Relaxed structures: Pm-3m NiAl(110) on P-62m TaN(10-10)

4 cells of NiAl(110) on 3 of TaN(10-10), with [001] along [0001]; the film is strained by +1.7% and −3.6% in the plane and −0.2% along its normal. The learned potential PET-MAD placed the film on the substrate, for up to three pairs of terminations. DFT then relaxed up to 6 Å on each side of the interface, with the rest of the substrate held and the rest of the film rigid, and the same atoms of each slab alone.

The interface (24 Al, 27 N, 24 Ni and 27 Ta atoms), relaxed in r2SCAN+rVV10:
102
Lattice="2.905 0 0 0 15.5782 0 0 0 38.4" pbc="T T F"
Ta 1.453 0.236 7.095
N 0.005 1.69 7.07
Ta 1.453 5.429 7.095
N 0.005 6.883 7.07
Ta 1.453 10.622 7.095
N 0.005 12.076 7.07
N 0.002 4.234 8.022
N 0.002 9.427 8.022
N 0.002 14.62 8.022
Ta 1.455 2.652 8.36
Ta 1.455 7.845 8.36
Ta 1.455 13.037 8.36
Ta 0.001 0 9.889
N 0.002 2.042 9.855
Ta 0.001 5.192 9.889
N 0.002 7.235 9.855
Ta 0.001 10.385 9.889
N 0.002 12.428 9.855
Ta 1.453 2.595 11.367
Ta 1.453 7.788 11.367
Ta 1.453 12.98 11.367
N 0 4.173 11.645
N 0 9.366 11.645
N 0 14.559 11.645
N 0 1.577 12.61
N 0 6.769 12.61
N 0 11.962 12.61
Ta 1.452 0 12.877
Ta 1.452 5.193 12.877
Ta 1.452 10.386 12.877
N 0 15.026 14.347
Ta 0 2.607 14.368
N 0 4.638 14.377
Ta 0 7.799 14.365
N 0 9.837 14.388
Ta 0 12.985 14.367
Ta 1.452 0.034 15.832
Ta 1.452 5.184 15.89
Ta 1.452 10.403 15.912
N 0 1.589 16.12
N 0 6.773 16.105
N 0 11.968 16.125
N 0 14.593 17.027
N 0 4.141 17.14
N 0 9.443 17.211
Ta 1.452 7.8 17.345
Ta 1.452 13.041 17.331
Ta 1.452 2.538 17.425
N 2.905 7.16 18.717
N 2.905 1.944 18.829
N 0 12.692 18.808
Ta 0 15.537 18.829
Ta 2.905 5.2 18.875
Ta 0 10.694 18.928
Ni 1.452 7.706 20.001
Al 2.904 13.23 20.75
Al 2.904 2.109 20.777
Ni 1.452 15.326 21.041
Ni 1.452 4.202 21.063
Ni 1.452 11.19 21.222
Al 2.904 9.233 21.342
Al 2.904 6.145 21.447
Ni 1.451 1.873 22.843
Ni 1.451 13.485 22.958
Al 2.904 15.477 23.049
Al 2.904 3.816 23.09
Al 2.904 11.557 23.162
Ni 1.451 5.756 23.369
Ni 1.451 9.611 23.351
Al 2.904 7.703 23.483
Al 2.904 1.836 25.085
Al 2.904 13.568 25.118
Ni 1.451 15.492 25.146
Ni 1.451 3.761 25.177
Ni 1.451 11.641 25.188
Al 2.904 5.705 25.301
Ni 1.451 7.698 25.34
Al 2.904 9.691 25.301
Ni 1.452 1.867 27.248
Al 2.904 3.814 27.243
Ni 1.452 5.762 27.248
Al 2.904 7.709 27.243
Ni 1.452 9.656 27.248
Al 2.904 11.604 27.243
Ni 1.452 13.551 27.248
Al 2.904 15.498 27.243
Ni 1.451 3.815 29.212
Ni 1.451 7.709 29.212
Ni 1.451 11.604 29.212
Ni 1.451 15.498 29.212
Al 2.903 1.868 29.266
Al 2.903 5.762 29.266
Al 2.903 9.657 29.266
Al 2.903 13.551 29.266
Ni 1.452 1.87 31.174
Ni 1.452 5.764 31.174
Ni 1.452 9.659 31.174
Ni 1.452 13.553 31.174
Al 2.904 3.818 31.347
Al 2.904 7.713 31.347
Al 2.904 11.607 31.347
Al 2.904 15.502 31.347

The strained slab of Pm-3m NiAl(110) alone (24 Al and 24 Ni atoms), relaxed in r2SCAN+rVV10:
48
Lattice="2.905 0 0 0 15.5782 0 0 0 24" pbc="T T F"
Al 2.903 1.873 6.83
Al 2.903 5.767 6.83
Al 2.903 9.662 6.83
Al 2.903 13.556 6.83
Ni 1.45 3.82 7.061
Ni 1.45 7.715 7.06
Ni 1.45 11.609 7.06
Ni 1.45 15.504 7.061
Al 2.903 3.82 8.949
Al 2.903 7.714 8.949
Al 2.903 11.609 8.949
Al 2.903 15.503 8.949
Ni 1.45 1.873 8.975
Ni 1.45 5.767 8.975
Ni 1.45 9.662 8.975
Ni 1.45 13.556 8.975
Al 2.903 1.872 10.976
Ni 1.45 3.819 10.967
Al 2.903 5.767 10.976
Ni 1.45 7.714 10.967
Al 2.903 9.661 10.976
Ni 1.45 11.609 10.967
Al 2.903 13.556 10.976
Ni 1.45 15.503 10.967
Ni 1.451 1.872 13.005
Al 2.902 3.819 13
Ni 1.451 5.766 13.005
Al 2.902 7.714 13
Ni 1.451 9.661 13.005
Al 2.902 11.608 13
Ni 1.451 13.556 13.005
Al 2.902 15.503 13
Al 2.902 1.872 15.023
Ni 1.449 3.819 14.969
Al 2.902 5.767 15.023
Ni 1.449 7.714 14.969
Al 2.902 9.661 15.023
Ni 1.449 11.608 14.969
Al 2.902 13.556 15.023
Ni 1.449 15.503 14.969
Ni 1.45 1.874 16.931
Ni 1.45 5.769 16.931
Ni 1.45 9.663 16.931
Ni 1.45 13.558 16.931
Al 2.903 3.823 17.104
Al 2.903 7.717 17.104
Al 2.903 11.612 17.104
Al 2.903 15.506 17.104

The interface (24 Al, 27 N, 24 Ni and 27 Ta atoms), relaxed in r2SCAN+rVV10:
102
Lattice="2.905 0 0 0 15.5782 0 0 0 38.4" pbc="T T F"
Ta 0.007 2.646 7.034
Ta 0.007 7.839 7.034
Ta 0.007 13.032 7.034
N 0.003 4.528 7.172
N 0.003 9.721 7.172
N 0.003 14.913 7.172
Ta 1.456 5.159 8.528
Ta 1.456 10.351 8.528
Ta 1.456 15.544 8.528
N 0.003 1.628 8.754
N 0.003 6.821 8.754
N 0.003 12.014 8.754
N 0.003 4.198 9.84
N 0.003 9.39 9.84
N 0.003 14.583 9.84
Ta 1.455 2.612 10.063
Ta 1.455 7.804 10.063
Ta 1.455 12.997 10.063
Ta 0.002 0.012 11.579
N 0.002 2.032 11.558
Ta 0.002 5.205 11.579
N 0.002 7.225 11.558
Ta 0.002 10.397 11.579
N 0.002 12.417 11.558
Ta 1.452 2.596 13.07
Ta 1.452 7.789 13.07
Ta 1.452 12.982 13.07
N 0 4.173 13.337
N 0 9.366 13.337
N 0 14.559 13.337
N 0 1.589 14.337
N 0 6.776 14.294
N 0 11.958 14.287
Ta 1.452 5.199 14.544
Ta 1.452 0.005 14.598
Ta 1.452 10.377 14.555
N 0 4.639 16.012
N 0 9.789 16.036
Ta 0 2.586 16.135
Ta 0 7.759 16.083
Ta 0 12.97 16.052
N 0 15.012 16.106
Ta 1.452 5.201 17.514
Ta 1.452 10.363 17.509
Ta 1.452 15.558 17.625
N 0 11.916 17.791
N 2.905 1.523 17.928
N 2.905 6.766 17.877
N 0 4.14 18.594
N 2.904 9.45 18.824
Ta 1.453 12.931 18.931
N 2.905 14.489 18.863
Ta 1.452 2.685 19.011
Ta 1.452 7.84 19.042
Al 2.902 10.385 20.608
Al 2.903 14.493 20.947
Al 2.902 6.705 21.215
Ni 1.45 0.846 21.332
Ni 1.45 4.721 21.262
Ni 1.447 12.345 21.259
Al 2.903 2.756 21.365
Ni 1.449 8.651 21.548
Ni 1.449 14.401 23.066
Al 2.902 4.717 23.237
Ni 1.448 10.55 23.208
Al 2.901 12.473 23.215
Al 2.902 0.772 23.267
Ni 1.449 2.743 23.345
Ni 1.449 6.657 23.293
Al 2.901 8.6 23.382
Ni 1.449 12.489 25.236
Al 2.901 14.415 25.21
Ni 1.449 0.773 25.291
Al 2.901 2.737 25.3
Ni 1.449 4.689 25.25
Al 2.901 6.633 25.293
Ni 1.449 8.613 25.328
Al 2.901 10.563 25.255
Al 2.901 0.791 27.293
Ni 1.449 2.738 27.299
Al 2.901 4.686 27.293
Ni 1.449 6.633 27.299
Al 2.901 8.58 27.293
Ni 1.449 10.527 27.299
Al 2.901 12.475 27.293
Ni 1.449 14.422 27.299
Ni 1.448 0.791 29.262
Al 2.901 2.739 29.316
Ni 1.448 4.686 29.262
Al 2.901 6.633 29.316
Ni 1.448 8.58 29.262
Al 2.901 10.528 29.316
Ni 1.448 12.475 29.262
Al 2.901 14.422 29.316
Ni 1.449 2.741 31.225
Ni 1.449 6.635 31.225
Ni 1.449 10.53 31.225
Ni 1.449 14.424 31.225
Al 2.901 0.795 31.397
Al 2.901 4.689 31.397
Al 2.901 8.584 31.397
Al 2.901 12.478 31.397

The interface (24 Al, 27 N, 24 Ni and 27 Ta atoms), relaxed in r2SCAN+rVV10:
102
Lattice="2.905 0 0 0 15.5782 0 0 0 38.4" pbc="T T F"
N 0.005 4.114 6.961
N 0.005 9.307 6.961
N 0.005 14.5 6.961
Ta 1.457 2.806 7.342
Ta 1.457 7.998 7.342
Ta 1.457 13.191 7.342
Ta 0.001 0.018 8.617
Ta 0.001 5.21 8.617
Ta 0.001 10.403 8.617
N 0.004 2.041 8.706
N 0.004 7.234 8.706
N 0.004 12.427 8.706
Ta 1.454 2.601 10.209
Ta 1.454 7.793 10.209
Ta 1.454 12.986 10.209
N 0.001 4.197 10.411
N 0.001 9.389 10.411
N 0.001 14.582 10.411
N 0.001 1.585 11.438
N 0.001 6.778 11.438
N 0.001 11.97 11.438
Ta 1.453 0.003 11.678
Ta 1.453 5.196 11.678
Ta 1.453 10.388 11.678
Ta 0 2.596 13.191
N 0 4.636 13.191
Ta 0 7.789 13.191
N 0 9.829 13.191
Ta 0 12.982 13.191
N 0 15.021 13.191
Ta 1.454 5.19 14.675
Ta 1.454 10.395 14.707
Ta 1.458 15.558 14.702
N 0.005 1.553 14.928
N 2.904 6.769 14.933
N 0.005 11.97 14.955
N 0.004 4.159 15.884
N 2.904 9.399 15.959
N 0.013 14.571 15.973
Ta 1.46 2.575 16.144
Ta 1.449 7.796 16.156
Ta 1.464 12.979 16.207
N 0.018 2.022 17.629
Ta 0 5.184 17.644
N 2.897 7.211 17.626
N 0.015 12.435 17.695
Ta 2.901 10.382 17.783
Ta 0.033 15.575 17.787
Ta 1.47 2.655 19.087
Ta 1.437 7.735 19.083
Ta 1.474 13.055 19.156
N 2.897 4.112 19.296
N 2.886 9.188 19.458
N 0.078 14.573 19.587
Ni 1.418 10.352 20.281
Al 2.747 0.515 20.877
Al 2.8 4.483 21.135
Al 2.815 12.057 21.337
Ni 1.345 6.546 21.372
Al 2.83 8.501 21.42
Ni 1.287 2.346 21.508
Ni 1.197 14.151 21.495
Ni 1.287 0.504 23.235
Ni 1.325 4.439 23.15
Al 2.786 6.385 23.331
Al 2.752 2.478 23.378
Ni 1.337 8.355 23.387
Al 2.771 10.31 23.384
Ni 1.308 12.245 23.351
Al 2.722 14.176 23.379
Al 2.761 0.551 25.322
Al 2.773 4.437 25.308
Ni 1.326 6.377 25.348
Ni 1.313 2.487 25.359
Al 2.778 8.329 25.376
Ni 1.321 10.277 25.36
Al 2.767 12.241 25.373
Ni 1.306 14.197 25.365
Ni 1.317 0.559 27.378
Al 2.769 2.506 27.372
Ni 1.317 4.453 27.378
Al 2.769 6.4 27.372
Ni 1.317 8.348 27.378
Al 2.769 10.295 27.372
Ni 1.317 12.242 27.378
Al 2.769 14.189 27.372
Ni 1.316 2.506 29.341
Ni 1.316 6.401 29.341
Ni 1.316 10.295 29.341
Ni 1.316 14.19 29.341
Al 2.768 0.559 29.395
Al 2.768 4.454 29.395
Al 2.768 8.348 29.395
Al 2.768 12.243 29.395
Ni 1.316 0.561 31.304
Ni 1.316 4.455 31.304
Ni 1.316 8.35 31.304
Ni 1.316 12.244 31.304
Al 2.769 2.509 31.476
Al 2.769 6.404 31.476
Al 2.769 10.298 31.476
Al 2.769 14.193 31.476
